Relaxed structures from a DFT study of SiHBr2 adsorbed on Si-terminated Mo3Si(110)

They can include metastable forms and reference structures, such as a clean host or a free molecule. Learned potentials proposed many of the starting structures, and made any amorphous part.

A slab (Br2HMo48Si25), relaxed in rev-vdW-DF2 with the first 32 atoms held:
76
Lattice="11.9807 0 0 -3.9936 11.2955 0 0 0 22.5" pbc="T T F"
Si 5.99 0 6
Si 9.984 1.412 6
Si 1.997 2.824 6
Si 5.99 4.236 6
Si -1.997 5.648 6
Si 1.997 7.06 6
Si 5.99 8.472 6
Si -1.997 9.884 6
Mo 0.499 0.706 6.865
Mo 3.494 0.706 6.865
Mo -0.499 3.53 6.865
Mo 8.486 3.53 6.865
Mo 4.493 6.354 6.865
Mo 7.488 6.354 6.865
Mo 0.499 9.178 6.865
Mo 3.494 9.178 6.865
Mo 7.987 0.706 7.729
Mo 5.99 2.118 7.729
Mo 3.994 3.53 7.729
Mo 1.997 4.942 7.729
Mo 0 6.354 7.729
Mo -1.997 7.766 7.729
Mo 7.987 9.178 7.729
Mo 5.99 10.589 7.729
Mo 1.498 2.118 8.594
Mo 10.483 2.118 8.594
Mo 6.489 4.942 8.594
Mo 9.485 4.942 8.594
Mo 2.496 7.766 8.594
Mo 5.491 7.766 8.594
Mo -1.498 10.589 8.594
Mo 1.498 10.589 8.594
Si 0.017 0.006 9.444
Si 3.98 1.405 9.435
Si 7.992 2.83 9.423
Si -0.001 4.236 9.448
Si 3.993 5.666 9.444
Si 7.988 7.059 9.447
Si 0.015 8.493 9.435
Si 3.991 9.869 9.435
Mo 9.43 0.615 10.315
Mo 6.552 0.795 10.316
Mo 5.423 3.448 10.315
Mo 2.528 3.635 10.326
Mo 1.417 6.291 10.332
Mo -1.436 6.442 10.269
Mo -2.529 9.082 10.332
Mo 6.578 9.243 10.326
Mo 9.981 3.512 11.14
Mo 7.97 4.934 11.14
Mo 2.005 0.717 11.161
Mo 0.003 2.12 11.167
Mo 5.99 6.358 11.167
Mo 4 7.777 11.161
Mo 2.007 9.194 11.159
Mo 0.011 10.606 11.159
Mo 4.449 2.065 12.112
Mo 7.535 2.185 12.096
Mo 3.539 5.038 12.102
Mo 4.457 10.531 12.112
Mo 7.563 10.664 12.102
Mo 0.412 4.843 12.206
Mo 8.421 7.651 12.207
Mo -0.431 7.863 12.204
Si -1.97 5.686 12.553
Si 6.039 0.07 12.69
Si 9.945 1.346 12.686
Si 2.056 2.9 12.697
Si 5.94 4.178 12.686
Si 1.955 7.012 12.696
Si 6.041 8.553 12.697
Si -2.028 9.829 12.695
Si -0.772 7.378 14.587
Br 8.821 7.326 15.048
Br -0.026 5.114 15.05
H -0.356 7.978 15.901

A slab (Br2HMo48Si25), relaxed in rev-vdW-DF2 with the first 32 atoms held:
76
Lattice="11.9807 0 0 -3.9936 11.2955 0 0 0 22.5" pbc="T T F"
Si 5.99 0 6
Si 9.984 1.412 6
Si 1.997 2.824 6
Si 5.99 4.236 6
Si -1.997 5.648 6
Si 1.997 7.06 6
Si 5.99 8.472 6
Si -1.997 9.884 6
Mo 0.499 0.706 6.865
Mo 3.494 0.706 6.865
Mo -0.499 3.53 6.865
Mo 8.486 3.53 6.865
Mo 4.493 6.354 6.865
Mo 7.488 6.354 6.865
Mo 0.499 9.178 6.865
Mo 3.494 9.178 6.865
Mo 7.987 0.706 7.729
Mo 5.99 2.118 7.729
Mo 3.994 3.53 7.729
Mo 1.997 4.942 7.729
Mo 0 6.354 7.729
Mo -1.997 7.766 7.729
Mo 7.987 9.178 7.729
Mo 5.99 10.589 7.729
Mo 1.498 2.118 8.594
Mo 10.483 2.118 8.594
Mo 6.489 4.942 8.594
Mo 9.485 4.942 8.594
Mo 2.496 7.766 8.594
Mo 5.491 7.766 8.594
Mo -1.498 10.589 8.594
Mo 1.498 10.589 8.594
Si 0.005 0.01 9.43
Si 3.983 1.407 9.438
Si 7.99 2.844 9.444
Si -0.007 4.227 9.443
Si 3.999 5.661 9.44
Si 7.982 7.039 9.447
Si 0.012 8.476 9.438
Si 3.989 9.874 9.429
Mo 9.422 0.623 10.319
Mo 6.548 0.799 10.314
Mo 5.406 3.47 10.321
Mo 2.528 3.63 10.304
Mo 1.455 6.255 10.309
Mo -1.415 6.412 10.323
Mo -2.555 9.085 10.313
Mo 6.552 9.26 10.319
Mo 1.988 0.687 11.144
Mo 2.006 9.199 11.142
Mo -0.009 2.115 11.16
Mo 9.981 3.526 11.175
Mo 7.984 4.937 11.173
Mo 5.989 6.35 11.179
Mo 4.002 7.77 11.156
Mo 0 10.59 11.154
Mo 4.438 2.043 12.09
Mo 7.52 2.19 12.115
Mo 8.457 7.7 12.118
Mo -0.434 7.842 12.088
Mo 4.448 10.527 12.104
Mo 7.532 10.648 12.106
Mo 0.459 4.833 12.246
Mo 3.513 5.055 12.228
Si 2.048 2.816 12.64
Si 1.953 7.068 12.646
Si 6.037 0.069 12.684
Si 9.933 1.347 12.692
Si 5.917 4.172 12.716
Si -1.937 5.716 12.707
Si 6.041 8.533 12.692
Si -2.04 9.814 12.684
H 0.568 4.92 14.093
Si 2.228 4.935 14.35
Br 2.21 3.135 15.798
Br 2.086 6.695 15.841

A slab (Br2HMo48Si25), relaxed in rev-vdW-DF2 with the first 32 atoms held:
76
Lattice="11.9807 0 0 -3.9936 11.2955 0 0 0 22.5" pbc="T T F"
Si 5.99 0 6
Si 9.984 1.412 6
Si 1.997 2.824 6
Si 5.99 4.236 6
Si -1.997 5.648 6
Si 1.997 7.06 6
Si 5.99 8.472 6
Si -1.997 9.884 6
Mo 0.499 0.706 6.865
Mo 3.494 0.706 6.865
Mo -0.499 3.53 6.865
Mo 8.486 3.53 6.865
Mo 4.493 6.354 6.865
Mo 7.488 6.354 6.865
Mo 0.499 9.178 6.865
Mo 3.494 9.178 6.865
Mo 7.987 0.706 7.729
Mo 5.99 2.118 7.729
Mo 3.994 3.53 7.729
Mo 1.997 4.942 7.729
Mo 0 6.354 7.729
Mo -1.997 7.766 7.729
Mo 7.987 9.178 7.729
Mo 5.99 10.589 7.729
Mo 1.498 2.118 8.594
Mo 10.483 2.118 8.594
Mo 6.489 4.942 8.594
Mo 9.485 4.942 8.594
Mo 2.496 7.766 8.594
Mo 5.491 7.766 8.594
Mo -1.498 10.589 8.594
Mo 1.498 10.589 8.594
Si 0.003 0.01 9.438
Si 3.989 1.394 9.441
Si 8 2.829 9.441
Si -0.006 4.227 9.43
Si 3.999 5.661 9.434
Si 7.979 7.053 9.436
Si 0.004 8.49 9.444
Si 3.989 9.877 9.445
Mo 9.44 0.606 10.322
Mo 6.572 0.769 10.323
Mo 5.432 3.438 10.312
Mo 2.559 3.617 10.317
Mo 1.437 6.274 10.318
Mo -1.436 6.446 10.316
Mo -2.574 9.118 10.321
Mo 6.527 9.27 10.301
Mo 0.009 2.125 11.149
Mo 9.994 3.541 11.149
Mo 5.983 6.341 11.145
Mo 2 0.714 11.164
Mo 7.989 4.939 11.153
Mo 3.993 7.771 11.166
Mo 1.995 9.177 11.173
Mo -0.006 10.588 11.168
Mo 4.456 2.063 12.114
Mo 7.555 2.195 12.092
Mo 0.456 4.881 12.105
Mo 3.54 5.006 12.101
Mo 8.434 7.677 12.076
Mo -0.467 7.836 12.116
Mo 4.419 10.472 12.213
Mo 7.544 10.715 12.216
Si 6.076 8.509 12.643
Si 6.027 0.08 12.689
Si 9.945 1.383 12.669
Si 2.039 2.886 12.692
Si 5.95 4.17 12.682
Si -1.95 5.709 12.687
Si 1.948 6.999 12.691
Si -2.067 9.824 12.713
Si 7.092 10.574 14.663
Br 4.66 10.377 14.969
H 7.453 9.458 15.596
Br 11.526 1.131 15.93

A slab (Br2HMo48Si25), relaxed in rev-vdW-DF2 with the first 32 atoms held:
76
Lattice="11.9807 0 0 -3.9936 11.2955 0 0 0 22.5" pbc="T T F"
Si 5.99 0 6
Si 9.984 1.412 6
Si 1.997 2.824 6
Si 5.99 4.236 6
Si -1.997 5.648 6
Si 1.997 7.06 6
Si 5.99 8.472 6
Si -1.997 9.884 6
Mo 0.499 0.706 6.865
Mo 3.494 0.706 6.865
Mo -0.499 3.53 6.865
Mo 8.486 3.53 6.865
Mo 4.493 6.354 6.865
Mo 7.488 6.354 6.865
Mo 0.499 9.178 6.865
Mo 3.494 9.178 6.865
Mo 7.987 0.706 7.729
Mo 5.99 2.118 7.729
Mo 3.994 3.53 7.729
Mo 1.997 4.942 7.729
Mo 0 6.354 7.729
Mo -1.997 7.766 7.729
Mo 7.987 9.178 7.729
Mo 5.99 10.589 7.729
Mo 1.498 2.118 8.594
Mo 10.483 2.118 8.594
Mo 6.489 4.942 8.594
Mo 9.485 4.942 8.594
Mo 2.496 7.766 8.594
Mo 5.491 7.766 8.594
Mo -1.498 10.589 8.594
Mo 1.498 10.589 8.594
Si 0.003 0.004 9.445
Si 3.986 1.398 9.43
Si 8.001 2.829 9.441
Si -0.01 4.224 9.43
Si 3.991 5.645 9.449
Si 7.976 7.046 9.441
Si 0 8.486 9.441
Si 3.984 9.868 9.441
Mo 9.457 0.598 10.32
Mo 6.551 0.788 10.312
Mo 5.442 3.442 10.312
Mo 1.431 6.278 10.312
Mo -1.441 6.439 10.312
Mo -2.588 9.116 10.32
Mo 6.54 9.249 10.293
Mo 2.538 3.589 10.366
Mo 2.003 0.697 11.12
Mo -0.011 2.121 11.119
Mo 9.98 3.533 11.151
Mo 7.984 4.94 11.164
Mo 5.983 6.348 11.167
Mo 3.991 7.757 11.167
Mo 1.996 9.174 11.164
Mo 0.004 10.587 11.151
Mo 4.455 2.062 12.088
Mo 7.528 2.177 12.111
Mo 0.46 4.888 12.088
Mo 3.551 5.022 12.095
Mo 8.441 7.704 12.089
Mo -0.456 7.823 12.111
Mo 4.45 10.526 12.089
Mo 7.61 10.761 12.257
Si 6.032 0.064 12.684
Si 9.909 1.377 12.699
Si 5.946 4.167 12.695
Si -1.95 5.708 12.684
Si 1.947 6.995 12.695
Si 6.065 8.576 12.669
Si -2.004 9.801 12.7
Si 2.03 2.871 12.787
Si 0.741 1.047 13.818
H 7.643 10.807 14.027
Br 2.289 0.153 15.328
Br -0.614 2.207 15.332

A slab (Br2HMo48Si25), relaxed in rev-vdW-DF2 with the first 32 atoms held:
76
Lattice="11.9807 0 0 -3.9936 11.2955 0 0 0 22.5" pbc="T T F"
Si 5.99 0 6
Si 9.984 1.412 6
Si 1.997 2.824 6
Si 5.99 4.236 6
Si -1.997 5.648 6
Si 1.997 7.06 6
Si 5.99 8.472 6
Si -1.997 9.884 6
Mo 0.499 0.706 6.865
Mo 3.494 0.706 6.865
Mo -0.499 3.53 6.865
Mo 8.486 3.53 6.865
Mo 4.493 6.354 6.865
Mo 7.488 6.354 6.865
Mo 0.499 9.178 6.865
Mo 3.494 9.178 6.865
Mo 7.987 0.706 7.729
Mo 5.99 2.118 7.729
Mo 3.994 3.53 7.729
Mo 1.997 4.942 7.729
Mo 0 6.354 7.729
Mo -1.997 7.766 7.729
Mo 7.987 9.178 7.729
Mo 5.99 10.589 7.729
Mo 1.498 2.118 8.594
Mo 10.483 2.118 8.594
Mo 6.489 4.942 8.594
Mo 9.485 4.942 8.594
Mo 2.496 7.766 8.594
Mo 5.491 7.766 8.594
Mo -1.498 10.589 8.594
Mo 1.498 10.589 8.594
Si 0.016 0.01 9.444
Si 3.978 1.402 9.441
Si 7.998 2.834 9.434
Si -0.005 4.229 9.445
Si 3.994 5.662 9.441
Si 7.983 7.05 9.436
Si 0.008 8.478 9.438
Si 3.987 9.874 9.43
Mo 9.43 0.623 10.318
Mo 6.55 0.794 10.318
Mo 5.424 3.444 10.312
Mo 2.527 3.629 10.323
Mo 1.418 6.278 10.322
Mo -1.422 6.42 10.301
Mo -2.526 9.084 10.321
Mo 6.556 9.266 10.316
Mo 7.977 4.931 11.144
Mo 4.001 7.779 11.149
Mo 2.001 9.188 11.149
Mo 1.997 0.699 11.169
Mo 0 2.116 11.174
Mo 9.989 3.531 11.166
Mo 5.987 6.355 11.154
Mo 0.006 10.595 11.164
Mo 4.454 2.065 12.114
Mo 7.533 2.182 12.101
Mo 3.545 5.03 12.092
Mo 8.42 7.687 12.076
Mo 4.45 10.528 12.105
Mo 7.544 10.643 12.116
Mo 0.412 4.833 12.213
Mo -0.4 7.86 12.216
Si -1.991 5.741 12.643
Si 6.035 0.06 12.692
Si 9.943 1.345 12.691
Si 2.06 2.886 12.689
Si 5.942 4.176 12.682
Si 1.982 7.013 12.669
Si 6.033 8.536 12.687
Si -2.029 9.797 12.713
Si -0.383 7.388 14.663
Br 0.243 5.029 14.968
H -1.557 7.354 15.596
Br 1.215 8.42 15.931
